Relaxed surfaces of SnHgAs2 (P-4m2)

Miller indices refer to the conventional cell with roughly a = 4.3 Å, c = 6.2 Å. A slab's termination, or an adsorbate's site, needn't be the most stable one. Unless it was free, the lattice is the bulk crystal's, which may come from another functional.

A (001) slab (12 As, 6 Hg and 6 Sn atoms), relaxed in r2SCAN+rVV10 with the first 14 atoms held:
24
Lattice="6.0323 0 0 0 6.0323 0 0 0 32.7991" pbc="T T F"
As 1.508 1.508 11.786
As 4.524 4.524 11.786
Hg 3.016 0 13.313
Hg 0 3.016 13.313
As 4.524 1.508 14.84
As 1.508 4.524 14.84
Sn 0 0 16.4
Sn 3.016 3.016 16.4
As 1.508 1.508 17.959
As 4.524 4.524 17.959
Hg 3.016 0 19.486
Hg 0 3.016 19.486
As 4.524 1.508 21.013
As 1.508 4.524 21.013
Hg 3.016 0 8.272
As 4.774 1.758 8.591
As 1.258 4.274 8.591
Sn 0 0 10.211
Sn 3.016 3.016 10.211
Sn 0 0 22.588
Sn 3.016 3.016 22.588
As 1.758 1.258 24.208
As 4.274 4.774 24.208
Hg 0 3.016 24.527

A (210) slab (28 As, 14 Hg and 14 Sn atoms), relaxed in r2SCAN+rVV10 with the first 20 atoms held:
56
Lattice="9.5378 0 0 0 12.3461 0 0 0 27.633" pbc="T T F"
Sn 5.723 0 11.909
As 0.954 1.56 11.909
Sn 5.723 6.173 11.909
As 0.954 7.733 11.909
Hg 8.584 3.087 12.863
As 3.815 4.613 12.863
Hg 8.584 9.26 12.863
As 3.815 10.786 12.863
Sn 1.908 0 13.816
As 6.676 1.56 13.816
Sn 1.908 6.173 13.816
As 6.676 7.733 13.816
Hg 4.769 3.087 14.77
As 0 4.613 14.77
Hg 4.769 9.26 14.77
As 0 10.786 14.77
Sn 7.63 0 15.724
As 2.861 1.56 15.724
Sn 7.63 6.173 15.724
As 2.861 7.733 15.724
As 8.891 7.19 7.695
As 8.255 0.779 7.889
Sn 4.465 0.159 7.98
Hg 0.687 9.264 8.084
As 6.855 11.107 8.385
Sn 4.103 5.008 8.679
As 1.59 4.28 8.813
Hg 6.724 7.84 8.797
As 2.195 11.054 8.996
Hg 7.186 2.642 9.329
As 4.491 7.444 9.947
Sn 0.108 0.001 9.998
Sn 0.14 6.089 9.978
As 4.82 1.642 10.138
As 7.585 10.805 10.771
Hg 2.776 3.139 10.872
As 7.653 4.638 10.908
Hg 2.774 9.365 10.911
Hg 1.041 3.192 16.722
As 5.7 10.811 16.725
Hg 1.039 9.312 16.761
As 5.768 4.632 16.862
As 8.533 7.815 17.495
Sn 3.707 6.175 17.635
As 8.862 1.271 17.686
Sn 3.675 12.262 17.655
Hg 6.167 8.815 18.304
As 1.62 4.881 18.637
Hg 6.629 1.667 18.836
As 2.226 10.453 18.82
Sn 9.25 11.181 18.954
As 6.498 4.934 19.248
Hg 3.128 3.091 19.549
Sn 8.888 6.332 19.653
As 5.098 6.952 19.744
As 4.462 1.017 19.938

A (213) slab (16 As, 8 Hg and 8 Sn atoms), relaxed in r2SCAN+rVV10 with the first 12 atoms held:
32
Lattice="8.631 0 0 2.108 9.302 0 0 0 25.4935" pbc="T T F"
Sn 2.307 7.301 10.998
Hg 6.623 7.301 10.998
As 8.769 8.771 11.337
As 4.476 8.765 11.359
Hg 4.515 3.867 12.397
Sn 8.83 3.867 12.397
As 6.661 5.336 12.736
As 2.368 5.331 12.758
Hg 2.407 0.433 13.796
Sn 6.722 0.433 13.796
As 4.553 1.902 14.135
As 8.892 1.897 14.157
As 4.233 8.346 7.556
Sn 4.188 4.573 7.689
Hg 8.443 6.714 7.99
As 2.524 6.748 8.394
As 5.813 6.687 8.493
Sn 2.205 1.266 9.51
As 4.34 2.865 9.829
As 8.928 3.179 9.759
Hg 6.738 1.817 10.03
Sn 6.751 6.28 15.21
Hg 2.641 5.987 15.351
As 9.031 7.662 15.447
As 4.602 7.755 15.577
Hg 8.917 3.346 16.381
Sn 4.638 3.015 16.562
As 6.722 4.536 17.18
Sn 2.099 0.445 17.31
As 2.501 4.331 17.293
Hg 7.925 8.982 17.269
As 4.377 1.237 18.533

A (211) slab (14 As, 7 Hg and 7 Sn atoms), relaxed in r2SCAN+rVV10 with the first 12 atoms held:
28
Lattice="7.5034 0 0 -2.6538 8.2129 0 0 0 25.6756" pbc="T T F"
As 3.796 1.082 10.785
As 2.495 5.172 10.795
Hg 1.327 0.324 11.246
Sn 0 4.431 11.246
As 0.071 2.174 12.617
As -1.283 6.296 12.608
Sn 5.079 1.432 13.068
Hg 3.752 5.538 13.068
As 3.796 3.297 14.43
As 2.495 7.388 14.44
Hg 1.327 2.539 14.891
Sn 0 6.646 14.891
As 2.769 1.947 7.049
As 1.091 7.897 7.025
Hg -0.486 6.083 7.894
Sn 0.464 1.825 8.225
As -1.206 3.819 8.905
As 4.886 7.639 8.994
Hg 3.433 3.256 9.283
Sn 2.301 7.464 9.399
As -0.08 4.351 16.166
As 1.447 0.299 16.298
Sn 4.938 3.6 16.807
Hg 3.812 7.615 16.888
Hg 1.733 4.987 17.799
Sn 0.719 8.06 18.211
As 5.367 1.499 18.262
As 4.09 5.457 18.433

A (210) slab (28 As, 14 Hg and 14 Sn atoms), relaxed in r2SCAN+rVV10:
56
Lattice="9.5378 0 0 0 12.3461 0 0 0 27.633" pbc="T T F"
As 5.551 2.187 7.281
Sn 0.321 11.525 7.707
As 6.951 4.121 7.88
As 7.351 10.815 7.864
Hg 3.193 2.267 8.261
As 0.973 7.49 8.746
Hg 2.561 9.417 8.969
Sn 6.042 0.315 9.134
As 0.858 1.521 9.051
Hg 8.606 9.128 9.533
Sn 5.636 5.54 9.596
Hg 8.537 3.359 9.864
As 3.306 4.569 9.936
As 3.966 11.175 10.113
As 6.642 7.688 10.809
Sn 1.749 6.413 10.998
Sn 1.862 0.148 11.088
As 6.84 1.699 11.173
Hg 4.709 3.164 11.742
As 9.469 10.788 11.751
As 9.464 4.737 11.895
Hg 4.804 9.322 11.866
As 2.847 1.726 12.945
Sn 7.56 6.27 12.881
As 2.851 7.847 12.875
Sn 7.694 12.344 12.942
As 5.673 4.628 13.765
Hg 0.981 9.502 13.753
Hg 0.927 3.329 13.88
As 5.772 10.801 13.868
Sn 3.752 6.171 14.691
As 8.599 7.899 14.688
Sn 3.886 0.097 14.752
As 8.595 1.674 14.758
As 1.982 10.91 15.738
Hg 6.641 3.149 15.767
As 1.977 4.615 15.882
Hg 6.737 9.337 15.891
Sn 0.045 6.321 16.545
As 4.605 7.873 16.46
Sn 0.158 0.24 16.635
As 4.804 1.515 16.824
As 7.479 5.002 17.52
As 8.139 10.742 17.697
Hg 2.908 9.532 17.769
Sn 5.809 11.713 18.037
Hg 2.839 2.955 18.1
Sn 5.404 6.488 18.499
As 1.05 7.694 18.582
Hg 8.885 3.244 18.664
As 0.934 1.317 18.887
Hg 8.253 8.44 19.372
As 4.094 4.642 19.769
As 4.494 10.294 19.753
Sn 1.587 5.352 19.926
As 5.895 8.36 20.352

A (311) slab (16 As, 8 Hg and 8 Sn atoms), relaxed in r2SCAN+rVV10 with the first 12 atoms held:
32
Lattice="7.5034 0 0 -0.229 11.3589 0 0 0 24.4961" pbc="T T F"
As 4.92 7.26 10.441
Sn 2.425 6.456 10.767
As 3.567 11.331 11.093
Hg 1.098 10.509 11.426
As 2.495 4.008 11.759
Sn 0 3.203 12.085
As 1.142 8.078 12.411
Hg 6.176 7.257 12.744
As 0.071 0.756 13.077
Sn 4.85 11.31 13.403
As 6.22 4.826 13.729
Hg 3.752 4.004 14.062
As 3.445 10.663 7.225
As 2.753 1.54 7.694
Hg 1.898 8.712 7.854
As 1.613 6.207 8.279
Sn 0.451 1.241 8.813
Hg 6.734 6.016 9.119
As 7.292 10.09 9.059
Sn 4.733 9.775 9.429
As 6.379 3.22 9.672
Hg 3.818 2.43 10.03
As 4.791 8.824 14.342
Sn 2.295 7.995 14.793
As 3.904 1.564 15.11
Hg 1.439 0.534 15.441
Sn 0.46 4.387 15.632
As 2.666 5.65 15.957
Hg 6.595 9.173 16.058
As 1.455 9.563 16.725
Sn 5.791 0.8 16.888
As 0.315 2.426 17.23

A (312) slab (18 As, 9 Hg and 9 Sn atoms), relaxed in r2SCAN+rVV10 with the first 12 atoms held:
36
Lattice="8.631 0 0 0.1991 10.5282 0 0 0 24.1809" pbc="T T F"
As 8.692 7.826 10.848
As 4.354 7.807 10.861
Sn 4.415 10.448 10.854
Hg 8.731 10.448 10.854
As 2.047 0.775 12.097
As 6.385 0.794 12.084
Sn 2.108 3.416 12.09
Hg 6.423 3.416 12.09
As 4.277 4.29 13.32
As 8.57 4.271 13.333
Hg 4.316 6.913 13.326
Sn 8.631 6.913 13.326
As 7.4 7.684 7.076
As 1.22 7.844 7.094
Hg 6.423 9.992 7.658
Sn 0.075 3.763 7.885
Sn 1.809 10.25 7.869
As 4.057 0.788 8.327
As 8.2 1.158 8.449
Hg 4.335 3.524 8.958
Hg 2.249 7.088 9.471
As 6.665 4.341 9.588
As 2.032 4.399 9.635
Sn 6.596 6.995 9.561
As 6.471 7.871 14.508
Sn 6.41 0.026 14.633
As 2.133 7.694 14.652
Hg 2.371 10.478 14.66
Hg 0.091 3.158 15.8
Sn 4.323 3.195 15.756
As 8.56 0.577 15.982
As 4.291 0.575 16.062
Hg 6.623 6.092 16.312
Sn 1.217 6.174 16.707
As 6.42 3.785 17.23
As 2.284 3.898 17.26
